Relaxed surfaces of Ga4TiO8 (C2/m)

Miller indices refer to the conventional cell with roughly a = 12.3 Å, b = 3.0 Å, c = 9.5 Å, beta = 124.2°. A slab's termination, or an adsorbate's site, needn't be the most stable one. Unless it was free, the lattice is the bulk crystal's, which may come from another functional.

A (113) slab (24 Ga, 48 O and 6 Ti atoms), relaxed in r2SCAN:
78
Lattice="6.3008 0 0 3.017 12.7786 0 0 0 24.8869" pbc="T T F"
O 3.234 5.432 7.5
O 1.771 2.389 7.636
O 5.524 3.735 7.631
O 3.457 12.707 7.712
Ga 6.258 2.046 7.792
O 6.238 11.455 8.017
O 4.553 1.146 8.091
Ti 4.05 6.811 8.168
Ga 2.543 3.843 8.316
O 5.001 8.679 8.304
Ga 6.495 9.679 8.312
Ga 8.075 12.111 8.297
O 8.29 9.983 8.351
Ga 4.855 12.381 8.794
O 2.674 7.498 9.186
Ga 5.671 4.2 9.379
O 1.235 4.804 9.394
O 5.015 6.067 9.456
O 3.73 3.465 9.799
Ti 3.365 9.344 9.801
O 6.162 2.313 9.869
Ga 4.298 1.508 9.967
O 4.086 11.015 10.013
O 2.475 0.779 10.058
O 8.082 12.43 10.16
Ga 1.813 6.235 10.296
Ga 1.222 1.743 10.945
O 8.291 9.799 11.017
O 6.83 7.204 11.192
O 4.253 8.389 11.173
Ga 4.982 6.586 11.335
O 5.474 4.657 11.511
O 3.092 5.772 11.589
Ti 8.997 11.639 11.576
Ga 3.638 3.783 11.767
O 4.287 1.99 11.906
O 1.8 3.183 11.92
O 0.365 0.582 12.13
Ga 7.464 8.62 12.173
Ga 6.745 4.085 12.714
O 7.543 12.123 12.757
O 6.108 9.522 12.967
O 3.622 10.715 12.981
Ga 4.27 8.922 13.12
Ti 5.212 1.066 13.311
O 4.816 6.933 13.298
O 2.434 8.048 13.376
Ga 2.926 6.119 13.552
O 3.655 4.316 13.714
O 7.379 5.501 13.695
O 5.918 2.906 13.87
Ga 6.686 10.962 13.942
Ga 6.095 6.47 14.591
O 6.126 0.276 14.727
O 5.433 11.926 14.829
O 3.822 1.691 14.874
Ga 3.61 11.197 14.92
O 8.046 10.392 15.018
Ti 4.543 3.361 15.086
O 4.178 9.24 15.088
O 2.893 6.638 15.431
O 6.673 7.901 15.493
Ga 2.237 8.505 15.508
O 5.235 5.207 15.701
Ga 3.053 0.324 16.093
O 5.919 2.722 16.536
Ga 6.134 0.594 16.59
Ga 1.413 3.026 16.575
O 2.907 4.026 16.583
Ga 5.365 8.862 16.571
Ti 3.858 5.894 16.719
O 3.355 11.559 16.795
O 1.67 1.25 16.87
Ga 7.951 10.659 17.095
O 7.468 12.777 17.175
O 2.384 8.97 17.256
O 6.137 10.316 17.251
O 4.674 7.273 17.387

A (110) slab (16 Ga, 32 O and 4 Ti atoms), relaxed in r2SCAN:
52
Lattice="6.3008 0 0 -1.1081 7.9487 0 0 0 26.0779" pbc="T T F"
O 4.612 0.9 7.653
O 1.336 0.577 7.757
O 4.772 4.087 7.778
Ga -0.187 5.161 8.296
O 1.5 5.762 8.322
Ga 2.973 0.983 8.41
Ti 6.077 0.372 8.582
O 2.45 2.69 9.069
O 5.13 6.581 9.191
Ga 4.063 3.646 9.403
Ga 2.119 6.239 9.944
O 3.732 0.1 10.022
O -0.253 4.227 10.021
O -0.03 1.348 10.176
Ga 1.018 2.877 10.233
O 3.42 5.047 10.585
Ga 5.334 5.86 10.991
O 4.123 2.643 11.113
O 0.849 6.362 11.312
Ti 4.691 0.916 11.545
O 1.523 3.302 11.953
O 4.493 7.226 12.012
Ga 3.312 3.922 12.313
O 5.15 4.771 12.665
O 3.388 0.563 12.894
Ga 1.449 6.863 12.957
Ga 0.118 3.455 13.121
O 5.587 1.805 13.184
O 2.717 5.547 13.413
Ga 4.555 6.396 13.765
O 3.374 3.091 14.066
O 0.044 7.015 14.125
Ti 4.284 1.453 14.533
O 0.718 3.956 14.766
O 3.744 7.675 14.965
Ga 2.534 4.458 15.087
O 4.448 5.27 15.493
Ga 0.549 7.441 15.845
O 2.705 1.021 15.902
O 5.243 2.268 16.055
Ga -0.552 4.078 16.134
O 1.819 6.09 16.057
Ga 3.804 6.671 16.675
O 2.737 3.736 16.887
O -0.883 7.627 17.009
Ti 2.898 1.997 17.496
Ga 6.003 1.386 17.668
O 0.067 4.556 17.756
Ga 1.754 5.156 17.782
O 1.339 1.792 18.321
O 3.096 6.231 18.3
O 4.363 1.468 18.425

A (11-2) slab (20 Ga, 40 O and 5 Ti atoms), relaxed in r2SCAN:
65
Lattice="6.3008 0 0 0.3423 9.0868 0 0 0 26.2729" pbc="T T F"
O 4.545 4.718 7.259
O 6.46 6.718 7.364
O 1.888 8.891 7.431
O 2.329 2.489 7.458
Ga 5.318 7.926 7.987
Ga 3.188 3.961 8.121
Ga 6.166 4.854 8.067
Ti 1.112 1.417 8.15
Ga 1.876 7.211 8.21
O 1.804 5.233 8.541
O 6.3 3.021 8.704
O 3.785 7.287 8.715
O 5.563 0.31 8.82
O 3.667 3.321 9.857
O 1.554 1.097 9.962
O 5.674 5.319 9.95
O 1.193 7.448 9.96
Ga 4.341 6.582 10.338
Ga 5.502 3.299 10.423
Ti 6.615 9.086 10.608
Ga 1.177 5.716 10.748
Ga 2.366 2.522 10.836
O 5.49 1.586 11.282
O 1.037 3.77 11.269
O 3.023 5.823 11.317
O 5.191 7.912 11.303
O 2.908 1.788 12.43
O 1.064 8.746 12.426
O 4.907 3.828 12.451
O 0.455 6.001 12.49
Ga 3.637 5.12 12.901
Ga 4.75 1.904 13.052
Ti 5.918 7.606 13.136
Ga 0.442 4.22 13.221
Ga 1.555 1.005 13.372
O 4.737 0.123 13.783
O 0.286 2.296 13.822
O 2.284 4.336 13.843
O 4.471 6.465 13.847
O 2.17 0.302 14.956
O 4.155 2.354 15.004
O 6.003 4.538 14.991
O 0.344 7.299 14.969
Ga 2.826 3.602 15.437
Ga 4.015 0.408 15.525
Ti 5.221 6.126 15.665
Ga 5.991 2.825 15.85
Ga 1.194 8.629 15.935
O 5.82 0.806 16.323
O 3.639 5.027 16.311
O 4.341 7.764 16.313
O 1.525 2.803 16.415
O 5.931 5.814 17.453
O 5.193 3.104 17.568
O 1.75 7.924 17.558
O 3.389 0.891 17.732
Ti 4.081 4.708 18.123
Ga 3.659 8 18.063
Ga 5.328 1.271 18.206
Ga 2.005 2.163 18.152
Ga 6.517 7.285 18.285
O 2.864 3.635 18.815
O 3.647 6.32 18.842
O 5.376 8.493 18.909
O 0.647 1.406 19.014

A (11-3) slab (20 Ga, 40 O and 5 Ti atoms), relaxed in r2SCAN:
65
Lattice="6.3008 0 0 1.0675 10.8675 0 0 0 25.2698" pbc="T T F"
O 0.84 8.114 6.684
Ga 2.121 7.301 7.647
O 4.027 7.255 7.849
O 2.057 5.484 7.902
Ga 5.747 7.967 7.883
O 1.344 1.048 8.042
O 3.706 3.298 8.483
Ga 3.776 5.318 8.614
Ti 0.005 0.035 8.705
O 5.601 5.034 8.766
O 5.931 9.607 8.762
Ga 2.304 2.276 9.058
O 0.841 7.381 9.248
Ga 5.418 3.247 9.299
O 5.392 1.357 9.498
Ga 1.04 5.472 9.658
O 0.988 3.389 9.848
O 1.826 10.082 10.132
O 2.957 5.486 10.314
O 2.868 1.3 10.567
Ti 6.425 8.761 10.619
O 5.158 7.629 11.072
O 4.883 3.291 11.18
Ga 4.642 1.284 11.313
Ga 1.603 0.28 11.387
O 6.684 5.399 11.481
O 5.745 10.254 11.554
Ga 3.608 4.608 11.744
Ga 0.487 3.551 11.916
O 0.308 1.466 12.043
O 1.095 8.079 12.166
O 2.313 3.529 12.513
Ti 5.918 6.805 12.635
O 3.222 10.081 12.756
O 4.439 5.532 13.104
O 4.16 1.277 13.227
Ga 5.047 10.06 13.354
Ga 1.927 9.002 13.526
O 6.09 3.357 13.716
O 5.152 8.212 13.789
Ga 2.864 2.464 13.883
Ga 6.126 1.46 13.957
O 6.953 10.32 14.09
O 6.677 5.981 14.197
O 1.6 1.444 14.703
Ti 5.41 4.85 14.651
O 2.578 8.125 14.956
O 3.709 3.529 15.138
O 4.547 10.222 15.422
Ga 4.495 8.138 15.612
O 5.376 1.386 15.772
O 4.694 6.23 16.022
Ga 6.417 10.364 15.971
Ga 2.164 0.467 16.212
O 5.905 4.004 16.507
O 6.234 8.576 16.504
Ti 4.462 2.709 16.564
Ga 1.759 8.293 16.655
O 1.829 10.313 16.787
O 3.123 1.695 17.228
Ga 6.089 5.644 17.386
O 1.508 6.356 17.421
O 3.478 8.126 17.367
Ga 3.414 6.31 17.622
O 4.695 5.497 18.586

A (310) slab (20 Ga, 40 O and 5 Ti atoms), relaxed in r2SCAN:
65
Lattice="7.6143 0 0 -3.3174 8.4666 0 0 0 26.7226" pbc="T T F"
O 4.144 0.989 7.274
O 3.067 3.483 7.598
Ga 0.428 7.828 7.951
O -1.305 7.481 8.079
O 1.671 6.548 8.16
Ga 2.425 4.893 8.475
Ti 3.627 2.097 8.57
O 3.8 5.898 9.237
O 2.123 1.528 9.554
O -1.089 4.719 9.572
Ga -1.766 8.163 9.649
Ga 2.689 7.371 9.692
O 4.589 0.214 9.752
O 1.567 4.281 10.011
O 3.999 3.155 10.246
Ga 4.904 4.806 10.242
O 4.138 8.412 10.29
Ga 0.194 5.42 10.605
O -0.779 7.264 11.002
Ti 2.275 2.789 11.114
O 1.839 6.677 11.306
Ga 0.77 8.382 11.622
O 0.425 2.431 11.801
O 4.631 5.628 11.906
Ga -0.23 0.722 11.962
O 2.917 1.337 12.163
O -0.287 5.101 12.37
O 5.638 0.744 12.541
Ga 2.935 5.743 12.538
O 2.228 4.043 12.631
Ga -1.517 6.523 12.77
O -2.556 8.178 13.188
Ti 0.413 3.655 13.361
O 0.065 7.598 13.535
Ga 2.343 0.786 13.952
O 6.212 3.266 14.092
Ga 5.505 1.566 14.185
O 2.802 6.565 14.182
O 1.113 2.208 14.353
O -2.091 5.972 14.56
O 3.809 1.681 14.817
Ga 1.056 6.587 14.76
O 0.401 4.878 14.922
Ga 4.353 7.394 15.1
O 6.602 0.633 15.416
Ti -1.449 4.52 15.608
O 1.605 0.045 15.721
Ga 0.632 1.89 16.118
O 0.984 7.364 16.433
Ga 3.536 2.504 16.48
O 4.441 4.155 16.477
O -0.741 3.028 16.712
O 3.851 7.096 16.971
Ga 2.434 8.405 17.03
Ga -0.725 7.613 17.073
O 1.915 2.59 17.151
O -1.297 5.782 17.169
O 4.64 1.411 17.485
Ga 6.015 2.416 18.248
Ti 4.813 5.213 18.152
O 6.769 0.762 18.563
O -1.186 8.295 18.644
Ga -2.919 7.948 18.772
O 5.374 3.826 19.125
O 4.297 6.32 19.449

A (111) slab (16 Ga, 32 O and 4 Ti atoms), relaxed in r2SCAN:
52
Lattice="6.3008 0 0 -1.8334 8.9065 0 0 0 24.9244" pbc="T T F"
O 4.778 0.14 7.317
O 4.913 2.89 7.628
O 2.271 4.201 7.858
Ga 2.416 7.593 8.139
Ga 4.026 4.375 8.348
O -0.545 5.411 8.345
Ti 5.346 1.44 8.518
O 3.514 6.407 8.867
Ga 0.888 4.349 8.976
O 0.863 7.829 9.05
Ga -0.931 7.092 9.117
O -1.662 8.843 9.473
O 0.048 2.845 9.816
O 4.103 1.415 9.91
O 4.012 4.218 10.244
O 1.414 5.308 10.549
Ga 1.434 8.802 10.548
Ga 3.229 5.823 10.896
O -1.152 6.728 10.995
Ti 5.034 2.875 11.151
O 2.726 7.751 11.401
Ga -1.748 8.642 11.41
O 1.932 0.305 11.696
Ga 0.153 5.642 11.812
O 5.707 1.354 12.138
O -0.698 4.142 12.419
O 3.373 2.807 12.505
O 3.269 5.595 12.786
Ga 2.522 1.307 13.113
O 0.743 6.645 13.228
Ga 2.589 7.214 13.514
O 4.416 8.104 13.523
Ti 3.942 4.074 13.773
O 3.826 0.221 13.929
Ga 5.747 1.126 14.029
O 1.26 1.641 14.375
Ga -0.593 7.054 14.376
O 4.964 2.731 14.68
O 4.873 5.534 15.014
O 2.626 4.104 15.108
O 2.503 7.013 15.452
Ga 1.773 8.764 15.807
Ga 1.787 2.6 15.948
O -0.021 8.026 15.875
O 5.461 0.542 16.057
Ti 3.63 5.509 16.407
O 3.22 1.538 16.579
Ga 4.949 2.574 16.576
Ga -1.575 8.263 16.786
O 0.404 2.748 17.066
O 4.062 4.059 17.297
O 4.197 6.809 17.607

A (30-1) slab (24 Ga, 48 O and 6 Ti atoms), relaxed in r2SCAN:
78
Lattice="3.023 0 0 0 23.8403 0 0 0 29.865" pbc="T T F"
O 0.003 1.093 7.426
Ga 1.514 0.637 8.189
O 1.515 16.396 8.743
O 1.515 22.699 8.914
O 1.514 8.674 9.271
Ga 0.003 16.945 9.44
O 1.514 1.668 9.9
Ti 0.004 22.021 10.009
Ga 0.003 8.333 10.086
O 0.003 18.718 10.076
Ga 0.002 2.955 10.339
O 1.513 4.106 10.479
O 1.515 21.039 10.714
O 0.004 6.499 10.788
O 0.001 23.433 11.132
O 0.003 16.153 11.327
Ga 1.515 19.169 11.261
Ga 1.513 0.715 11.651
Ti 1.519 5.72 11.687
O 0.003 9.303 11.78
O 0.002 2.019 12.088
Ga 1.514 10.572 12.318
Ga 1.514 15.86 12.288
O 0.002 11.692 12.548
O 0.003 19.088 12.511
O 0.002 4.816 12.694
O 1.514 14.061 12.815
O 1.514 7.157 12.948
O 1.513 23.808 13.413
Ga 0.002 8.199 13.48
Ga 0.003 3.219 13.564
Ti 0.003 13.338 13.809
O 1.515 16.939 13.824
O 1.514 9.538 14
Ga 0.003 18.286 14.203
Ga 0.002 23.438 14.372
O 1.515 2.884 14.518
O 1.514 12.406 14.765
O 0.003 14.817 14.904
O 1.515 19.35 14.916
O 0.003 21.761 15.056
O 0.003 7.443 15.303
Ga 1.513 10.73 15.449
Ga 1.515 15.882 15.617
O 0.002 0.789 15.821
O 0.003 17.229 15.996
Ti 1.514 20.83 16.012
Ga 1.514 2.129 16.34
Ga 1.515 7.108 16.257
O 0.002 10.359 16.407
O 0.002 3.17 16.872
O 0.003 20.107 17.006
O 1.514 5.511 17.126
O 1.515 15.08 17.309
O 1.514 22.475 17.272
Ga 0.003 18.308 17.533
Ga 0.002 23.595 17.503
O 1.514 8.308 17.733
O 1.514 1.024 18.041
Ti 0.008 4.607 18.133
Ga 0.002 9.612 18.17
O 1.514 18.015 18.493
Ga 0.003 14.999 18.559
O 1.513 10.735 18.689
O 1.515 3.828 19.033
O 0.004 13.129 19.106
O 0.002 6.221 19.342
Ga 1.513 7.373 19.481
Ga 1.514 1.994 19.734
O 1.515 15.449 19.744
Ti 1.515 12.147 19.811
O 0.002 8.659 19.92
Ga 1.515 17.223 20.38
O 0.003 1.654 20.549
O 0.003 11.469 20.906
O 0.003 17.772 21.077
Ga 0.003 9.69 21.631
O 1.514 9.234 22.394
